Relaxed crystal structures

Mg3CdTe4 (P63/mmc), relaxed in r2SCAN+rVV10:
{"group": "P6_3/mmc", "cell": {"a": 8.444, "c": 6.883}, "sites": [["Cd", "2a", 0, 0, 0], ["Mg", "6g", 0.5, 0, 0], ["Te", "6h", 0.1701, 0.3402, 0.25], ["Te", "2d", "1/3", "2/3", 0.75]]}

Be3CdPo4 (I-42m), relaxed in r2SCAN+rVV10:
{"group": "I-42m", "cell": {"a": 6.081, "c": 12.024}, "sites": [["Cd", "2a", 0, 0, 0], ["Be", "2b", 0, 0, 0.5], ["Be", "4d", 0, 0.5, 0.25], ["Po", "8i", 0.2733, 0.2733, 0.1343]]}

HgCdBe2Te4 (I-4), relaxed in r2SCAN+rVV10:
{"group": "I-4", "cell": {"a": 6.136, "c": 11.781}, "sites": [["Cd", "2a", 0, 0, 0], ["Hg", "2c", 0, 0.5, 0.25], ["Be", "2b", 0, 0, 0.5], ["Be", "2d", 0, 0.5, 0.75], ["Te", "8g", 0.3012, 0.2489, 0.1245]]}

Be4CdPo3Te2 (Imm2), relaxed in r2SCAN:
{"group": "Imm2", "cell": {"a": 4.175, "b": 21.236, "c": 5.948}, "sites": [["Cd", "2a", 0, 0, 0], ["Be", "4d", 0, 0.2079, 0.9835], ["Be", "4d", 0, 0.3907, 0.9943], ["Po", "4d", 0, 0.1148, 0.2519], ["Te", "4d", 0, 0.2986, 0.2475], ["Po", "2b", 0, 0.5, 0.1742]]}

CdBe4PoTe4 (Imm2), relaxed in r2SCAN+rVV10:
{"group": "Imm2", "cell": {"a": 4.09, "b": 20.868, "c": 5.849}, "sites": [["Cd", "2a", 0, 0, 0], ["Be", "4d", 0, 0.2052, 0.9819], ["Be", "4d", 0, 0.3904, 0.976], ["Te", "4d", 0, 0.1145, 0.244], ["Te", "4d", 0, 0.2991, 0.2406], ["Po", "2b", 0, 0.5, 0.1649]]}

Cd3Be12PoTe14 (Imm2), relaxed in r2SCAN+rVV10:
{"group": "Imm2", "cell": {"a": 4.082, "b": 20.698, "c": 17.501}, "sites": [["Cd", "2a", 0, 0, 0], ["Cd", "2a", 0, 0, 0.3343], ["Cd", "2a", 0, 0, 0.6708], ["Be", "4d", 0, 0.2044, 0.9996], ["Be", "4d", 0, 0.206, 0.3316], ["Be", "4d", 0, 0.205, 0.6657], ["Be", "4d", 0, 0.3905, 0.9957], ["Be", "4d", 0, 0.3937, 0.3316], ["Be", "4d", 0, 0.3942, 0.6646], ["Te", "4d", 0, 0.1125, 0.0865], ["Te", "4d", 0, 0.1142, 0.4181], ["Te", "4d", 0, 0.1138, 0.754], ["Te", "4d", 0, 0.2994, 0.085], ["Te", "4d", 0, 0.3003, 0.4188], ["Te", "4d", 0, 0.2998, 0.751], ["Po", "2b", 0, 0.5, 0.0591], ["Te", "2b", 0, 0.5, 0.3931], ["Te", "2b", 0, 0.5, 0.7272]]}

Cd3Be12PoTe14 (Imm2), relaxed in r2SCAN:
{"group": "Imm2", "cell": {"a": 4.098, "b": 62.35, "c": 5.861}, "sites": [["Cd", "2a", 0, 0, 0.015], ["Cd", "4d", 0, 0.3329, 0], ["Be", "4d", 0, 0.0691, 0.9975], ["Be", "4d", 0, 0.1318, 0.993], ["Be", "4d", 0, 0.2022, 0.9931], ["Be", "4d", 0, 0.2649, 0.9982], ["Be", "4d", 0, 0.4009, 0.9979], ["Be", "4d", 0, 0.4631, 0.9911], ["Te", "4d", 0, 0.0385, 0.2591], ["Te", "4d", 0, 0.1007, 0.2552], ["Te", "4d", 0, 0.167, 0.1804], ["Te", "4d", 0, 0.2334, 0.2555], ["Te", "4d", 0, 0.2955, 0.2597], ["Te", "4d", 0, 0.3704, 0.2594], ["Te", "4d", 0, 0.4324, 0.2556], ["Po", "2b", 0, 0.5, 0.1795]]}

CdBe4Te5 (Pmn21), relaxed in r2SCAN:
{"group": "Pmn2_1", "cell": {"a": 4.096, "b": 20.917, "c": 5.786}, "sites": [["Cd", "2a", 0, 0.059, 0], ["Be", "2a", 0, 0.2644, 0.9918], ["Be", "2a", 0, 0.4531, 0.9946], ["Be", "2a", 0, 0.6426, 0.9945], ["Be", "2a", 0, 0.8304, 0.9875], ["Te", "2a", 0, 0.1728, 0.253], ["Te", "2a", 0, 0.3585, 0.2476], ["Te", "2a", 0, 0.5478, 0.2476], ["Te", "2a", 0, 0.7375, 0.2491], ["Te", "2a", 0, 0.9342, 0.1789]]}

CdBe4Te5 (Pmn21), relaxed in r2SCAN:
{"group": "Pmn2_1", "cell": {"a": 4.097, "b": 42.134, "c": 5.74}, "sites": [["Cd", "2a", 0, 0.0334, -0.012], ["Cd", "2a", 0, 0.9076, 0], ["Be", "2a", 0, 0.1469, 0.9877], ["Be", "2a", 0, 0.2406, 0.9945], ["Be", "2a", 0, 0.335, 0.9946], ["Be", "2a", 0, 0.4293, 0.9947], ["Be", "2a", 0, 0.5235, 0.9947], ["Be", "2a", 0, 0.6178, 0.9946], ["Be", "2a", 0, 0.7119, 0.9946], ["Be", "2a", 0, 0.8056, 0.9917], ["Te", "2a", 0, 0.0951, 0.1769], ["Te", "2a", 0, 0.1933, 0.2489], ["Te", "2a", 0, 0.2878, 0.2475], ["Te", "2a", 0, 0.3822, 0.2476], ["Te", "2a", 0, 0.4764, 0.2476], ["Te", "2a", 0, 0.5707, 0.2476], ["Te", "2a", 0, 0.6648, 0.2476], ["Te", "2a", 0, 0.7589, 0.2476], ["Te", "2a", 0, 0.8512, 0.253], ["Te", "2a", 0, 0.9702, 0.1659]]}

CdBe4Te5 (Pmn21), relaxed in r2SCAN+rVV10:
{"group": "Pmn2_1", "cell": {"a": 4.077, "b": 20.841, "c": 5.76}, "sites": [["Cd", "2a", 0, 0.0588, 0], ["Be", "2a", 0, 0.2644, 0.99], ["Be", "2a", 0, 0.4531, 0.9929], ["Be", "2a", 0, 0.6427, 0.9929], ["Be", "2a", 0, 0.8304, 0.9861], ["Te", "2a", 0, 0.1728, 0.2513], ["Te", "2a", 0, 0.3585, 0.2462], ["Te", "2a", 0, 0.5478, 0.2461], ["Te", "2a", 0, 0.7376, 0.2477], ["Te", "2a", 0, 0.9342, 0.1773]]}
